Relaxed surfaces of Pd4Se (P-421c)

Miller indices refer to the conventional cell with roughly a = 5.3 Å, c = 5.7 Å. A slab's termination, or an adsorbate's site, needn't be the most stable one. Unless it was free, the lattice is the bulk crystal's, which may come from another functional.

A (112) slab (32 Pd and 8 Se atoms), relaxed in RPBE with the first 20 atoms held:
40
Lattice="7.5734 0 0 0 9.542 0 0 0 22.225" pbc="T T F"
Se 3.787 1.766 9.444
Se 3.787 6.537 9.444
Pd 0.517 0.018 9.641
Pd 7.056 4.789 9.641
Pd 1.507 2.728 9.849
Pd 6.066 7.499 9.849
Pd 4.304 4.176 10.11
Pd 3.27 8.947 10.11
Pd 6.066 1.907 10.478
Pd 1.507 6.678 10.478
Se 0 3.531 11.747
Se 0 8.302 11.747
Pd 3.27 1.783 11.944
Pd 4.304 6.554 11.944
Pd 2.28 4.493 12.152
Pd 5.294 9.264 12.152
Pd 0.517 1.17 12.414
Pd 7.056 5.941 12.414
Pd 5.294 3.672 12.781
Pd 2.28 8.444 12.781
Se 7.528 4.74 7.119
Se 0.045 9.511 7.119
Pd 4.423 3.01 7.471
Pd 3.151 7.781 7.471
Pd 2.297 0.951 7.617
Pd 5.277 5.722 7.617
Pd 7.167 2.378 7.818
Pd 0.407 7.149 7.818
Pd 5.326 0.134 8.175
Pd 2.247 4.905 8.175
Se 3.615 0.644 14.222
Pd 0.307 3.526 14.228
Se 3.959 5.415 14.222
Pd 7.267 8.298 14.228
Pd 6 1.38 14.328
Pd 1.573 6.151 14.328
Pd 3.071 3.084 14.526
Pd 4.502 7.855 14.526
Pd 1.278 0.944 14.991
Pd 6.296 5.715 14.991

A (112) slab (32 Pd and 8 Se atoms), relaxed in RPBE with the first 20 atoms held:
40
Lattice="7.5734 0 0 0 9.542 0 0 0 22.225" pbc="T T F"
Pd 1.278 0.944 5.984
Pd 6.296 5.715 5.984
Pd 3.071 3.084 6.449
Pd 4.502 7.855 6.449
Pd 6 1.38 6.647
Pd 1.573 6.151 6.647
Pd 0.307 3.526 6.747
Pd 7.267 8.298 6.747
Se 3.615 0.644 6.753
Se 3.959 5.415 6.753
Pd 5.294 3.672 8.194
Pd 2.28 8.444 8.194
Pd 0.517 1.17 8.561
Pd 7.056 5.941 8.561
Pd 2.28 4.493 8.823
Pd 5.294 9.264 8.823
Pd 3.27 1.783 9.031
Pd 4.304 6.554 9.031
Se 0 3.531 9.228
Se 0 8.302 9.228
Pd 6.096 1.872 10.507
Pd 1.477 6.643 10.507
Pd 4.284 4.151 10.8
Pd 3.289 8.922 10.8
Pd 1.54 2.677 11.105
Pd 6.033 7.448 11.105
Pd 7.087 4.709 11.399
Pd 0.486 9.48 11.399
Se 3.827 1.687 11.531
Se 3.747 6.458 11.531
Pd 5.338 0.07 12.814
Pd 2.236 4.841 12.814
Pd 7.212 2.321 13.17
Pd 0.361 7.092 13.17
Pd 2.312 0.927 13.355
Pd 5.262 5.698 13.355
Pd 4.463 2.988 13.455
Pd 3.111 7.759 13.455
Se 7.509 4.692 13.906
Se 0.064 9.463 13.906

A (112) slab with H added as an adsorbate (1 H, 32 Pd and 8 Se atoms), relaxed in RPBE with the first 20 atoms held:
41
Lattice="7.5734 0 0 0 9.542 0 0 0 22.225" pbc="T T F"
Se 7.528 4.74 5.869
Se 0.045 9.511 5.869
Pd 4.423 3.01 6.221
Pd 3.151 7.781 6.221
Pd 2.297 0.951 6.367
Pd 5.277 5.722 6.367
Pd 7.167 2.378 6.568
Pd 0.407 7.149 6.568
Pd 5.326 0.134 6.925
Pd 2.247 4.905 6.925
Se 3.787 1.766 8.194
Se 3.787 6.537 8.194
Pd 0.517 0.018 8.391
Pd 7.056 4.789 8.391
Pd 1.507 2.728 8.599
Pd 6.066 7.499 8.599
Pd 4.304 4.176 8.86
Pd 3.27 8.947 8.86
Pd 6.066 1.907 9.228
Pd 1.507 6.678 9.228
Se 7.441 3.61 10.499
Se 0.133 8.375 10.521
Pd 3.48 1.753 10.81
Pd 2.197 4.407 10.778
Pd 4.113 6.535 10.804
Pd 5.381 9.186 10.787
Pd 0.598 1.301 11.038
Pd 6.993 6.058 11.064
Pd 5.186 3.925 11.609
Pd 2.391 8.698 11.622
Pd 5.966 1.449 12.926
Pd 1.634 6.204 12.875
Pd 0.219 3.71 12.996
Pd 7.384 8.431 12.97
Se 3.578 0.822 13.194
Se 4.029 5.609 13.181
Pd 2.985 3.307 13.251
Pd 4.626 8.072 13.251
Pd 1.185 1.151 13.711
Pd 6.399 5.961 13.741
H 7.285 2.198 13.926

A (112) slab with H added as an adsorbate (1 H, 32 Pd and 8 Se atoms), relaxed in RPBE with the first 20 atoms held:
41
Lattice="7.5734 0 0 0 9.542 0 0 0 22.225" pbc="T T F"
Pd 1.278 0.944 5.984
Pd 6.296 5.715 5.984
Pd 3.071 3.084 6.449
Pd 4.502 7.855 6.449
Pd 6 1.38 6.647
Pd 1.573 6.151 6.647
Pd 0.307 3.526 6.747
Pd 7.267 8.298 6.747
Se 3.615 0.644 6.753
Se 3.959 5.415 6.753
Pd 5.294 3.672 8.194
Pd 2.28 8.444 8.194
Pd 0.517 1.17 8.561
Pd 7.056 5.941 8.561
Pd 2.28 4.493 8.823
Pd 5.294 9.264 8.823
Pd 3.27 1.783 9.031
Pd 4.304 6.554 9.031
Se 0 3.531 9.228
Se 0 8.302 9.228
Pd 6.092 1.869 10.488
Pd 1.454 6.636 10.529
Pd 4.26 4.153 10.816
Pd 3.276 8.923 10.812
Pd 1.57 2.73 11.141
Pd 6.051 7.445 11.109
Pd 7.063 4.698 11.407
Pd 0.479 9.469 11.411
Se 3.834 1.688 11.539
Se 3.753 6.473 11.476
Pd 5.331 0.048 12.809
Pd 2.207 4.911 12.93
Pd 7.212 2.283 13.125
Pd 5.198 5.705 13.349
Pd 0.315 7.064 13.255
Pd 2.318 0.931 13.361
Pd 4.467 2.988 13.461
Pd 3.121 7.758 13.469
Se 7.364 4.609 13.922
H 2.02 6.45 13.869
Se 0.058 9.464 13.919

A (112) slab with S added as an adsorbate (32 Pd, 1 S and 8 Se atoms), relaxed in RPBE with the first 20 atoms held:
41
Lattice="7.5734 0 0 0 9.542 0 0 0 22.225" pbc="T T F"
Se 7.528 4.74 5.869
Se 0.045 9.511 5.869
Pd 4.423 3.01 6.221
Pd 3.151 7.781 6.221
Pd 2.297 0.951 6.367
Pd 5.277 5.722 6.367
Pd 7.167 2.378 6.568
Pd 0.407 7.149 6.568
Pd 5.326 0.134 6.925
Pd 2.247 4.905 6.925
Se 3.787 1.766 8.194
Se 3.787 6.537 8.194
Pd 0.517 0.018 8.391
Pd 7.056 4.789 8.391
Pd 1.507 2.728 8.599
Pd 6.066 7.499 8.599
Pd 4.304 4.176 8.86
Pd 3.27 8.947 8.86
Pd 6.066 1.907 9.228
Pd 1.507 6.678 9.228
Se 7.558 3.577 10.511
Se 0.019 8.344 10.464
Pd 3.344 1.736 10.723
Pd 4.224 6.544 10.713
Pd 2.263 4.495 10.899
Pd 5.294 9.207 10.864
Pd 0.534 1.227 11.082
Pd 7.028 6 11.073
Pd 2.29 8.544 11.548
Pd 5.268 3.79 11.568
Se 3.628 0.622 13.048
Pd 5.958 1.463 12.977
Pd 0.319 3.539 12.965
Se 3.865 5.366 12.96
Pd 7.078 8.436 12.995
Pd 1.529 6.25 13.159
Pd 3.054 3.041 13.272
Pd 4.358 7.797 13.324
Pd 1.251 0.943 13.692
Pd 6.243 5.665 13.74
S 0.112 7.121 14.735

A (112) slab with S added as an adsorbate (32 Pd, 1 S and 8 Se atoms), relaxed in RPBE with the first 20 atoms held:
41
Lattice="7.5734 0 0 0 9.542 0 0 0 22.225" pbc="T T F"
Se 7.528 4.74 5.869
Se 0.045 9.511 5.869
Pd 4.423 3.01 6.221
Pd 3.151 7.781 6.221
Pd 2.297 0.951 6.367
Pd 5.277 5.722 6.367
Pd 7.167 2.378 6.568
Pd 0.407 7.149 6.568
Pd 5.326 0.134 6.925
Pd 2.247 4.905 6.925
Se 3.787 1.766 8.194
Se 3.787 6.537 8.194
Pd 0.517 0.018 8.391
Pd 7.056 4.789 8.391
Pd 1.507 2.728 8.599
Pd 6.066 7.499 8.599
Pd 4.304 4.176 8.86
Pd 3.27 8.947 8.86
Pd 6.066 1.907 9.228
Pd 1.507 6.678 9.228
Se 7.473 3.594 10.476
Se 0.18 8.359 10.526
Pd 5.401 9.195 10.749
Pd 3.449 1.77 10.805
Pd 2.211 4.431 10.798
Pd 4.145 6.542 10.782
Pd 0.571 1.271 11.065
Pd 7.023 6.043 11.134
Pd 5.144 3.875 11.623
Pd 2.465 8.701 11.637
Pd 5.956 1.355 12.887
Pd 0.115 3.564 12.954
Pd 1.838 6.26 13.024
Pd 7.484 8.481 12.97
Se 4.318 5.705 13.136
Se 3.558 0.97 13.178
Pd 4.718 8.157 13.269
Pd 2.887 3.539 13.443
Pd 1.215 1.187 13.756
Pd 6.645 6.017 13.94
S 0.986 4.83 14.649

A (112) slab (32 Pd and 8 Se atoms), relaxed in RPBE with the first 20 atoms held:
40
Lattice="7.5734 0 0 0 9.542 0 0 0 22.225" pbc="T T F"
Se 7.528 4.74 5.869
Se 0.045 9.511 5.869
Pd 4.423 3.01 6.221
Pd 3.151 7.781 6.221
Pd 2.297 0.951 6.367
Pd 5.277 5.722 6.367
Pd 7.167 2.378 6.568
Pd 0.407 7.149 6.568
Pd 5.326 0.134 6.925
Pd 2.247 4.905 6.925
Se 3.787 1.766 8.194
Se 3.787 6.537 8.194
Pd 0.517 0.018 8.391
Pd 7.056 4.789 8.391
Pd 1.507 2.728 8.599
Pd 6.066 7.499 8.599
Pd 4.304 4.176 8.86
Pd 3.27 8.947 8.86
Pd 6.066 1.907 9.228
Pd 1.507 6.678 9.228
Se 7.42 3.62 10.53
Se 0.152 8.392 10.529
Pd 3.483 1.776 10.818
Pd 2.184 4.416 10.765
Pd 4.092 6.545 10.818
Pd 5.389 9.186 10.764
Pd 0.607 1.318 11.046
Pd 6.968 6.088 11.043
Pd 5.171 3.953 11.641
Pd 2.402 8.722 11.639
Pd 5.955 1.436 12.856
Pd 1.615 6.206 12.859
Pd 0.171 3.693 12.98
Pd 7.404 8.466 12.979
Se 3.558 0.891 13.202
Se 4.012 5.663 13.206
Pd 4.643 8.126 13.25
Pd 2.932 3.355 13.252
Pd 1.175 1.21 13.719
Pd 6.397 5.98 13.716
